Relaxed structures from a DFT study of these cases:
- an O vacancy near the interface of amorphous HfO2 on amorphous In3GaZn2O8
- an O vacancy with added Cl near the interface of amorphous HfO2 on amorphous In3GaZn2O8

They can include metastable forms and reference structures, such as a clean host or a free molecule. Learned potentials proposed many of the starting structures, and made any amorphous part.

A periodic cell (ClGa10Hf40In30O159Zn20, charge +2, net moment 1 μB), relaxed in r2SCAN:
260
Lattice="11 0 0 0 11 0 0 0 26.6804" pbc="T T T"
O 7.884 0.939 0.025
O 4.327 5.718 0.342
In 1.713 9.244 0.271
O 5.058 10.996 0.535
Ga 0.832 4.076 0.749
O 3.452 8.239 0.744
O 10.504 5.389 0.917
In 9.62 1.823 0.954
Zn 5.032 1.876 1.057
O 0.38 7.782 1.146
O 6.971 5.299 1.439
Zn 6.902 7.394 1.446
O 7.428 9.607 1.488
O 8.843 7.324 1.621
In 9.636 9.373 1.799
O 0.557 2.612 1.916
O 0.712 10.196 1.93
In 1.857 0.947 2.022
O 1.919 5.019 2.029
In 4.831 9.483 1.964
In 3.643 6.478 2.121
Zn 7.203 0.418 2.167
In 8.86 5.242 2.323
O 3.544 2.164 2.384
Ga 0.717 6.444 2.413
O 9.216 0.385 2.478
O 6.364 2.246 2.538
Zn 5.899 4.103 2.458
O 9.101 3.179 2.751
O 5.372 7.59 2.773
O 3.138 10.411 2.971
Zn 3.003 3.767 3.322
O 2.106 7.307 3.317
O 4.573 4.994 3.496
O 5.826 10.689 3.502
O 10.501 5.864 3.672
In 1.563 9.227 3.735
Zn 4.321 0.89 3.755
In 10.964 3.413 3.94
O 10.282 9.074 3.898
Zn 7.727 2.378 3.954
O 0.697 1.283 4.207
O 7.873 5.609 4.226
In 9.971 0.119 4.511
In 5.777 6.556 4.65
In 9.244 7.36 4.656
O 1.846 3.808 4.87
O 7.282 8.06 4.915
O 8.032 0.674 4.959
In 6.666 9.933 5.295
O 3.57 1.438 5.396
O 9.775 3.635 5.622
O 7.053 3.066 5.677
O 3.883 6.884 5.726
Ga 8.082 4.629 5.822
O 1.882 9.186 5.796
In 1.584 1.421 6.134
In 2.651 5.23 6.194
O 4.749 9.744 6.295
O 6.285 5.45 6.355
O 10.754 0.103 6.499
O 9.88 8.003 6.525
Ga 3.418 8.455 6.535
Ga 4.281 0.471 6.793
Zn 5.502 3.569 6.84
Zn 0.323 9.211 6.94
In 7.653 1.408 6.966
O 7.457 10.343 7.198
O 0.986 5.588 7.33
O 5.584 1.581 7.422
O 8.799 5.37 7.39
O 3.83 4.178 7.504
In 10.56 4.024 7.611
O 2.744 0.458 7.781
O 0.876 2.358 7.895
Ga 9.091 7.127 7.887
O 9.101 2.321 8.085
Zn 6.437 6.041 8.154
O 2.99 8.139 8.357
In 10.392 0.59 8.53
O 7.508 7.591 8.739
O 6.37 4.065 8.772
O 0.587 9.743 8.85
Zn 1.316 6.638 8.897
In 7.062 9.725 9.112
O 10.36 7.066 9.225
Zn 2.167 2.075 9.321
Zn 5.43 1.276 9.431
In 2.687 10.041 9.35
In 4.387 4.437 9.578
O 4.912 10.354 9.596
O 7.3 1.101 9.688
In 8.056 3.365 9.701
O 10.101 4.291 9.728
O 9.131 10.02 9.702
O 5.329 6.402 9.801
O 4.04 2.443 9.906
O 2.647 5.596 10.034
Ga 10.567 8.798 10.249
In 3.63 7.425 10.354
O 10.52 1.156 10.497
O 2.346 0.531 10.71
Ga 9.817 5.954 10.726
O 1.303 7.771 10.686
In 7.005 7.112 11.049
O 1.688 3.011 11.118
O 8.036 5.3 11.073
In 8.593 0.548 11.234
O 6.649 9.16 11.162
O 9.19 7.688 11.347
In 10.662 3.02 11.488
O 3.495 9.072 11.578
Ga 5.095 10.099 11.601
O 8.581 2.714 11.653
Zn 0.849 0.384 11.883
In 3.561 1.986 11.945
In 1.964 4.896 11.945
O 10.98 9.646 12.044
O 3.991 4.178 12.055
O 10.835 5.218 12.147
O 5.375 0.873 12.226
O 5.608 6.79 12.638
In 1.563 8.286 12.709
Zn 8.303 4.345 12.764
O 10.807 1.523 13.11
In 9.31 8.799 13.131
O 8.235 10.753 13.086
Ga 4.5 5.489 13.215
O 2.745 6.473 13.258
Cl 6.367 3.445 13.427
O 2.538 0.98 13.519
O 5.204 9.885 13.686
O 10.889 7.455 13.815
O 1.234 3.924 13.906
Zn 5.966 8.106 14.025
O 7.847 7.887 14.183
Hf 6.31 0.496 14.256
Zn 3.362 10.387 14.348
O 9.151 4.694 14.403
Hf 0.023 5.569 14.407
Zn 9.683 0.721 14.549
Hf 1.141 2.047 14.683
O 2.276 8.743 14.665
O 4.374 5.307 15.046
O 5.064 1.902 15.214
O 8.017 0.527 15.405
O 0.399 10.962 15.359
Hf 3.139 7.064 15.479
O 10.332 2.474 15.568
Zn 8.292 6.729 15.58
O 4.934 7.984 15.689
Hf 5.671 3.889 15.889
O 1.512 5.889 15.875
O 5.831 10.758 16.194
O 2.38 2.338 16.252
O 6.943 5.414 16.348
O 10.005 5.961 16.258
O 3.049 10.682 16.282
O 7.388 2.831 16.439
Hf 9.16 3.901 16.435
Hf 1.261 9.771 16.682
Hf 4.264 1.112 16.939
O 7.616 7.916 17.094
Hf 5.809 8.948 17.237
Hf 7.752 0.939 17.345
O 2.481 7.864 17.315
O 4.539 3.457 17.41
O 10.771 8.296 17.38
O 0.1 4.089 17.571
Hf 0.615 6.412 17.676
O 9.449 10.693 17.671
Hf 1.991 3.319 17.928
O 9.218 2.102 18.232
O 8.609 4.684 18.222
O 5.91 1.29 18.348
Hf 7.058 6.041 18.346
O 5.265 7.406 18.444
Hf 9.015 8.818 18.362
O 4.46 9.958 18.517
O 7.203 10.037 18.547
O 1.243 10.697 18.47
O 3.322 1.871 18.706
O 2.142 5.191 18.728
Hf 10.448 0.577 19.248
O 0.86 2.155 19.152
O 5.96 4.816 19.323
Hf 10.032 3.688 19.441
Hf 3.571 8.179 19.394
Hf 5.207 3.009 19.487
O 10.652 5.873 19.506
O 8.313 7.193 19.516
O 1.457 7.732 19.755
O 9.984 9.495 20.014
Hf 2.463 0.686 20.134
Hf 5.881 10.728 20.069
O 6.794 2.44 20.538
O 9.782 1.957 20.713
O 8.683 4.503 20.732
Hf 1.501 5.79 20.657
O 3.596 6.597 20.665
O 4.485 1.051 20.76
O 2.682 9.721 20.75
O 5.048 9.06 20.911
O 0.597 0.194 21.023
O 4.243 3.702 21.149
O 0.45 4.005 21.057
Hf 9.268 6.344 21.157
Hf 0.671 9.078 21.215
O 7.309 10.667 21.417
O 2.264 1.934 21.751
O 0.076 6.984 21.893
Hf 7.485 3.482 22.019
Hf 0.275 2.153 22.102
O 8.014 7.612 22.118
Hf 4.374 5.505 22.224
O 6.388 5.197 22.392
O 2.24 5.639 22.547
Hf 3.882 9.134 22.61
Hf 4.126 2.156 22.673
Hf 8.182 9.527 22.692
O 1.94 8.565 22.838
O 10.196 9.404 22.817
O 4.167 0.031 23.136
O 8.829 5.345 23.098
O 6.173 2.362 23.282
O 8.884 2.596 23.305
O 4.783 7.368 23.284
O 4.017 4.059 23.629
O 0.58 0.671 23.744
O 0.425 3.25 23.831
Hf 7.24 6.575 23.813
Hf 1.336 6.863 23.84
O 7.244 8.637 24.287
O 8.588 10.911 24.298
O 3.206 1.843 24.582
Hf 9.716 4.191 24.56
Hf 7.492 1.705 24.708
Hf 10.493 10.243 24.71
O 6.115 0.177 24.94
O 10.912 5.903 24.91
O 3.727 9.189 24.878
O 5.739 5.786 25.011
O 2.788 6.296 25.068
Hf 4.108 0.112 25.276
Hf 1.165 1.885 25.285
O 0.569 8.493 25.257
O 8.049 3.488 25.537
O 8.384 6.258 25.515
Hf 3.856 4.296 25.6
Hf 4.467 7.368 25.605
Hf 7.267 9.866 26.073
O 10.828 0.556 26.227
O 10.596 3.115 26.209
O 9.276 9.131 26.233
O 5.309 3.128 26.331
O 2.164 3.504 26.297
Zn 6.758 4.689 26.309
Hf 10.021 7.102 26.356
O 2.371 0.301 26.523
O 6.02 8.283 26.589

A periodic cell (ClGa10Hf40In30O159Zn20, charge +3), relaxed in r2SCAN:
260
Lattice="11 0 0 0 11 0 0 0 26.6804" pbc="T T T"
O 7.875 0.929 0.045
O 4.327 5.717 0.343
In 1.709 9.246 0.27
O 5.056 -0.001 0.541
Ga 0.832 4.079 0.75
O 3.448 8.239 0.744
O 10.5 5.391 0.918
In 9.623 1.825 0.957
Zn 5.013 1.882 1.052
O 0.37 7.788 1.151
O 6.971 5.312 1.439
Zn 6.906 7.408 1.457
O 7.425 9.594 1.492
O 8.84 7.328 1.633
In 9.645 9.375 1.799
O 0.553 2.616 1.92
O 0.717 10.199 1.935
In 1.855 0.951 2.027
O 1.916 5.022 2.032
In 4.817 9.483 1.964
Zn 7.191 0.423 2.12
In 3.642 6.478 2.121
In 8.86 5.239 2.327
O 3.541 2.169 2.387
Zn 5.896 4.106 2.443
Ga 0.715 6.448 2.416
O 9.204 0.381 2.476
O 6.359 2.245 2.537
O 9.094 3.177 2.758
O 5.37 7.594 2.774
O 3.14 10.417 2.981
Zn 3.002 3.772 3.325
O 2.106 7.31 3.317
O 4.577 4.992 3.494
O 5.833 10.697 3.484
O 10.498 5.864 3.673
In 1.564 9.229 3.741
Zn 4.328 0.897 3.752
In 10.964 3.415 3.94
O 10.283 9.078 3.9
Zn 7.716 2.368 3.954
O 0.696 1.286 4.206
O 7.87 5.608 4.231
In 9.97 0.122 4.51
In 5.777 6.552 4.648
In 9.243 7.364 4.653
O 1.847 3.809 4.877
O 7.278 8.056 4.923
O 8.031 0.677 4.965
In 6.666 9.935 5.286
O 3.579 1.448 5.394
O 9.782 3.637 5.628
O 7.062 3.064 5.689
O 3.889 6.884 5.728
Ga 8.095 4.627 5.821
O 1.886 9.187 5.8
In 1.589 1.425 6.129
In 2.658 5.231 6.194
O 4.75 9.751 6.284
O 6.28 5.436 6.359
O 10.756 0.107 6.499
O 9.885 8.002 6.522
Ga 3.424 8.457 6.535
Ga 4.285 0.476 6.789
Zn 5.513 3.568 6.837
Zn 0.324 9.214 6.937
In 7.664 1.402 6.978
O 7.446 10.342 7.197
O 0.999 5.586 7.342
O 5.587 1.592 7.423
O 8.797 5.371 7.393
O 3.845 4.176 7.503
In 10.566 4.025 7.617
O 2.751 0.464 7.781
O 0.883 2.361 7.895
Ga 9.097 7.129 7.885
O 9.111 2.321 8.093
Zn 6.449 6.039 8.156
O 3.001 8.138 8.359
In 10.41 0.596 8.533
O 7.515 7.592 8.74
O 6.375 4.064 8.772
O 0.593 9.744 8.849
Zn 1.323 6.64 8.908
In 7.068 9.724 9.113
O 10.366 7.067 9.223
Zn 2.176 2.076 9.316
In 2.693 10.039 9.345
Zn 5.435 1.277 9.434
In 4.396 4.438 9.584
O 4.918 10.356 9.596
O 7.305 1.102 9.685
In 8.061 3.372 9.702
O 10.106 4.295 9.73
O 9.137 10.027 9.701
O 5.342 6.399 9.8
O 4.045 2.444 9.907
O 2.655 5.6 10.037
Ga 10.572 8.804 10.247
In 3.648 7.426 10.355
O 10.537 1.154 10.506
O 2.351 0.533 10.703
Ga 9.823 5.959 10.727
O 1.304 7.766 10.682
O 1.693 3.009 11.12
O 8.043 5.303 11.078
In 7.011 7.116 11.057
In 8.601 0.551 11.232
O 6.654 9.166 11.165
O 9.197 7.696 11.343
In 10.666 3.025 11.489
O 3.493 9.076 11.569
Ga 5.095 10.101 11.601
O 8.586 2.713 11.651
Zn 0.869 0.394 11.897
In 3.565 1.992 11.947
In 1.967 4.896 11.947
O 10.997 9.65 12.043
O 3.995 4.179 12.056
O 10.839 5.22 12.147
O 5.374 0.877 12.226
O 5.59 6.803 12.626
In 1.566 8.28 12.708
Zn 8.306 4.343 12.765
O 10.797 1.514 13.109
In 9.32 8.797 13.132
O 8.252 10.755 13.089
Ga 4.502 5.492 13.216
O 2.74 6.469 13.261
Cl 6.37 3.447 13.43
O 2.514 0.966 13.498
O 5.2 9.89 13.682
O 10.889 7.454 13.815
O 1.223 3.913 13.909
Zn 5.964 8.11 14.021
O 7.845 7.871 14.161
Hf 6.3 0.503 14.26
Zn 3.355 10.382 14.345
O 9.157 4.683 14.404
Hf 0.024 5.567 14.409
Zn 9.664 0.721 14.539
Hf 1.133 2.037 14.691
O 2.273 8.741 14.664
O 4.375 5.309 15.046
O 5.054 1.905 15.211
O 8.008 0.514 15.409
O 0.391 10.964 15.359
Hf 3.137 7.064 15.48
O 10.313 2.457 15.562
Zn 8.29 6.732 15.575
O 4.933 7.985 15.683
Hf 5.666 3.891 15.892
O 1.508 5.888 15.876
O 2.375 2.334 16.248
O 5.82 10.76 16.19
O 6.948 5.41 16.347
O 9.997 5.958 16.263
O 3.042 10.684 16.275
O 7.383 2.828 16.439
Hf 9.155 3.897 16.435
Hf 1.255 9.771 16.683
Hf 4.258 1.111 16.938
O 7.613 7.919 17.086
Hf 5.804 8.949 17.233
Hf 7.747 0.938 17.35
O 2.479 7.864 17.315
O 4.53 3.457 17.411
O 10.769 8.298 17.377
O 0.098 4.082 17.562
Hf 0.615 6.416 17.676
O 9.447 10.698 17.674
Hf 1.991 3.319 17.927
O 9.213 2.107 18.23
O 8.609 4.686 18.227
O 5.906 1.286 18.347
Hf 7.049 6.055 18.339
O 5.267 7.401 18.441
Hf 9.013 8.82 18.36
O 4.455 9.952 18.513
O 7.198 10.036 18.542
O 1.241 10.697 18.469
O 3.318 1.867 18.705
O 2.136 5.19 18.726
O 0.857 2.155 19.151
Hf 10.447 0.576 19.253
O 5.973 4.803 19.311
Hf 10.041 3.685 19.444
Hf 3.566 8.175 19.394
Hf 5.199 3 19.487
O 10.649 5.869 19.5
O 8.312 7.193 19.511
O 1.453 7.728 19.752
O 9.982 9.494 20.012
Hf 2.463 0.682 20.134
Hf 5.877 10.718 20.068
O 6.795 2.445 20.535
O 9.783 1.956 20.715
O 8.686 4.499 20.732
Hf 1.501 5.788 20.658
O 3.594 6.59 20.66
O 2.681 9.716 20.748
O 4.488 1.051 20.757
O 5.045 9.053 20.91
O 0.597 0.191 21.024
O 4.243 3.702 21.147
O 0.453 4.002 21.056
Hf 9.264 6.344 21.155
Hf 0.668 9.075 21.215
O 7.308 10.667 21.412
O 2.266 1.931 21.75
O 0.072 6.981 21.889
Hf 7.486 3.485 22.023
Hf 0.279 2.149 22.105
O 8.014 7.613 22.116
Hf 4.371 5.505 22.226
O 6.386 5.197 22.387
O 2.239 5.638 22.548
Hf 3.879 9.132 22.611
Hf 4.125 2.155 22.674
Hf 8.181 9.529 22.69
O 1.937 8.563 22.838
O 10.193 9.405 22.817
O 4.165 0.03 23.136
O 8.823 5.34 23.097
O 6.174 2.361 23.282
O 8.878 2.596 23.313
O 4.782 7.366 23.284
O 4.016 4.057 23.628
O 0.58 0.67 23.747
O 0.423 3.248 23.832
Hf 7.236 6.574 23.809
Hf 1.335 6.861 23.841
O 7.24 8.636 24.284
O 8.582 10.91 24.306
O 3.207 1.843 24.584
Hf 9.714 4.187 24.562
Hf 7.484 1.707 24.712
Hf 10.491 10.242 24.71
O 6.112 0.176 24.944
O 10.908 5.902 24.909
O 3.725 9.187 24.878
O 5.737 5.784 25.008
O 2.787 6.293 25.069
Hf 4.105 0.11 25.276
Hf 1.165 1.885 25.288
O 0.565 8.49 25.259
O 8.38 6.257 25.515
O 8.052 3.481 25.553
Hf 3.855 4.294 25.6
Hf 4.464 7.366 25.604
Hf 7.266 9.857 26.061
O 10.824 0.555 26.231
O 10.598 3.115 26.212
O 9.273 9.129 26.236
O 5.314 3.132 26.332
O 2.165 3.503 26.301
Zn 6.764 4.7 26.307
Hf 10.02 7.099 26.352
O 2.37 0.302 26.525
O 6.021 8.281 26.59

A periodic cell (ClGa10Hf40In30O159Zn20, net moment 1 μB), relaxed in r2SCAN:
260
Lattice="11 0 0 0 11 0 0 0 26.6804" pbc="T T T"
O 4.317 5.711 0.331
In 1.719 9.242 0.277
O 5.063 10.975 0.508
Ga 0.821 4.071 0.745
O 3.463 8.234 0.731
O 10.49 5.374 0.894
In 9.604 1.819 0.95
Zn 5.055 1.851 1.061
O 0.403 7.754 1.122
O 6.963 5.277 1.43
Zn 6.895 7.377 1.427
O 7.418 9.627 1.474
O 8.844 7.317 1.574
In 9.615 9.368 1.801
O 0.543 2.603 1.893
O 0.702 10.18 1.912
In 1.838 0.942 2.049
O 1.915 5.01 2.023
In 4.845 9.481 1.968
In 3.647 6.467 2.121
Zn 7.225 0.383 2.29
In 8.856 5.246 2.314
O 3.541 2.156 2.371
Ga 0.724 6.44 2.412
O 9.233 0.384 2.476
O 6.363 2.226 2.539
Zn 5.908 4.087 2.485
O 9.094 3.18 2.73
O 5.376 7.579 2.758
O 3.134 10.401 2.954
Zn 3.004 3.753 3.331
O 2.112 7.307 3.309
O 4.566 4.987 3.491
O 5.804 10.661 3.538
O 10.504 5.854 3.662
In 1.559 9.225 3.741
Zn 4.318 0.888 3.75
In 10.95 3.415 3.938
O 10.28 9.056 3.889
Zn 7.74 2.4 3.957
O 0.706 1.279 4.187
O 7.867 5.603 4.212
In 9.979 0.108 4.513
In 5.775 6.557 4.653
In 9.248 7.35 4.673
O 8.03 0.667 4.941
O 1.839 3.786 4.88
O 7.285 8.059 4.906
In 6.668 9.921 5.329
O 3.572 1.436 5.391
O 9.756 3.64 5.618
O 7.03 3.071 5.659
O 3.877 6.879 5.723
Ga 8.053 4.638 5.828
O 1.883 9.179 5.802
In 1.584 1.466 6.125
In 2.639 5.226 6.202
O 4.751 9.734 6.334
O 6.29 5.469 6.357
O 10.767 0.115 6.496
O 9.872 8.018 6.54
Ga 3.417 8.445 6.54
Ga 4.276 0.472 6.79
Zn 5.477 3.569 6.849
In 7.641 1.423 6.94
Zn 0.325 9.22 6.943
O 7.487 10.35 7.214
O 0.963 5.602 7.321
O 5.584 1.564 7.433
O 8.796 5.375 7.396
O 3.796 4.168 7.52
In 10.545 4.03 7.608
O 2.74 0.486 7.784
O 0.863 2.369 7.903
Ga 9.082 7.131 7.896
O 9.079 2.329 8.084
Zn 6.422 6.046 8.155
O 2.971 8.142 8.362
In 10.369 0.595 8.52
O 6.358 4.074 8.782
O 7.5 7.595 8.753
Zn 1.305 6.641 8.89
O 0.577 9.749 8.858
In 7.057 9.733 9.122
O 10.351 7.068 9.239
Zn 2.167 2.09 9.319
In 2.674 10.062 9.335
Zn 5.42 1.275 9.426
In 4.371 4.443 9.572
O 4.891 10.35 9.618
O 7.287 1.1 9.712
In 8.045 3.36 9.707
O 10.097 4.291 9.738
O 9.123 10.01 9.724
O 5.311 6.412 9.814
O 4.04 2.446 9.922
O 2.634 5.606 10.04
In 3.61 7.446 10.347
Ga 10.56 8.796 10.257
O 10.499 1.161 10.482
O 2.346 0.529 10.725
Ga 9.809 5.948 10.733
O 1.298 7.779 10.701
In 6.996 7.109 11.041
O 1.689 3.021 11.118
O 8.028 5.294 11.076
In 8.588 0.549 11.243
O 6.636 9.153 11.173
O 9.178 7.678 11.368
In 10.662 3.011 11.483
O 3.498 9.057 11.633
Ga 5.087 10.098 11.609
O 8.579 2.716 11.668
Zn 0.823 0.372 11.858
In 1.961 4.907 11.945
In 3.554 1.983 11.952
O 3.983 4.183 12.069
O 10.963 9.641 12.057
O 5.375 0.869 12.245
O 10.83 5.222 12.162
O 5.656 6.762 12.679
In 1.568 8.301 12.72
Zn 8.305 4.348 12.767
O 10.839 1.528 13.105
In 9.299 8.807 13.136
O 8.204 10.755 13.089
Ga 4.502 5.49 13.222
O 2.754 6.485 13.277
Cl 6.368 3.447 13.434
O 2.581 1.007 13.563
O 5.213 9.88 13.707
O 10.895 7.464 13.83
O 1.254 3.95 13.913
Zn 5.977 8.106 14.034
Hf 6.331 0.487 14.245
O 7.859 7.933 14.242
O 9.136 4.729 14.412
Hf 0.025 5.58 14.409
Zn 3.372 10.395 14.35
Zn 9.715 0.732 14.565
Hf 1.144 2.074 14.673
O 2.276 8.75 14.691
O 4.372 5.302 15.056
O 5.09 1.904 15.23
O 8.035 0.558 15.404
O 0.411 10.96 15.37
Hf 3.147 7.06 15.481
O 10.365 2.502 15.578
Zn 8.298 6.708 15.58
O 4.939 7.98 15.7
Hf 5.68 3.891 15.894
O 1.519 5.892 15.884
O 5.856 10.758 16.205
O 2.395 2.341 16.256
O 10.02 5.958 16.269
O 3.068 10.678 16.294
Hf 9.193 3.89 16.43
O 6.923 5.434 16.357
O 7.403 2.849 16.452
Hf 1.277 9.768 16.672
Hf 4.276 1.115 16.937
O 7.625 7.912 17.105
Hf 5.822 8.948 17.239
Hf 7.757 0.943 17.338
O 2.5 7.856 17.33
O 4.547 3.466 17.418
O 10.784 8.295 17.383
O 0.117 4.106 17.595
Hf 0.625 6.409 17.684
O 9.454 10.693 17.667
Hf 2.004 3.321 17.928
O 9.228 2.101 18.234
O 8.619 4.685 18.217
O 5.918 1.293 18.349
Hf 7.072 6.038 18.349
Hf 9.026 8.817 18.359
O 5.276 7.41 18.454
O 4.471 9.957 18.521
O 1.253 10.693 18.469
O 7.213 10.037 18.554
O 3.333 1.873 18.708
O 2.16 5.194 18.736
O 0.873 2.15 19.147
Hf 10.458 0.578 19.24
O 5.966 4.822 19.33
Hf 10.038 3.688 19.439
Hf 3.576 8.178 19.387
Hf 5.215 3.014 19.488
O 10.659 5.877 19.513
O 8.327 7.195 19.517
O 1.461 7.73 19.756
O 9.99 9.498 20.012
Hf 2.47 0.686 20.13
Hf 5.89 10.731 20.068
O 6.806 2.449 20.531
O 9.794 1.952 20.707
O 8.685 4.504 20.723
Hf 1.508 5.789 20.658
O 3.603 6.606 20.669
O 2.692 9.72 20.744
O 4.495 1.056 20.757
O 5.062 9.065 20.914
O 0.605 0.191 21.019
O 4.244 3.706 21.145
O 0.455 4.004 21.053
Hf 9.276 6.341 21.16
Hf 0.678 9.078 21.212
O 7.319 10.674 21.414
O 2.268 1.935 21.744
O 0.082 6.982 21.894
Hf 7.49 3.49 22.02
Hf 0.277 2.149 22.104
O 8.019 7.609 22.11
Hf 4.379 5.509 22.227
O 6.39 5.2 22.387
O 2.244 5.639 22.544
Hf 3.89 9.132 22.608
Hf 4.131 2.158 22.671
Hf 8.193 9.525 22.683
O 1.949 8.564 22.829
O 10.208 9.395 22.808
O 4.16 0.033 23.124
O 8.83 5.342 23.083
O 6.175 2.362 23.26
O 8.903 2.596 23.282
O 4.796 7.366 23.277
O 4.02 4.06 23.624
O 0.583 0.672 23.736
O 0.433 3.253 23.822
Hf 7.24 6.581 23.817
Hf 1.337 6.867 23.842
O 7.255 8.643 24.274
O 8.604 10.913 24.264
O 3.209 1.847 24.574
Hf 9.719 4.193 24.554
Hf 7.506 1.693 24.688
Hf 10.495 10.238 24.709
O 6.117 0.178 24.916
O 10.913 5.902 24.899
O 3.739 9.185 24.861
O 5.739 5.779 25.006
O 2.789 6.295 25.053
O 0.576 8.492 25.247
Hf 4.108 0.11 25.27
Hf 1.163 1.878 25.287
O 8.03 3.502 25.488
O 8.391 6.256 25.493
Hf 3.85 4.287 25.598
Hf 4.47 7.365 25.609
Hf 7.262 9.881 26.087
O 10.829 0.549 26.215
O 10.582 3.102 26.188
O 9.274 9.134 26.215
O 5.293 3.113 26.325
O 2.149 3.51 26.28
Zn 6.74 4.665 26.309
Hf 10.018 7.104 26.355
O 2.369 0.298 26.499
O 7.903 0.953 26.645
O 6.032 8.268 26.559
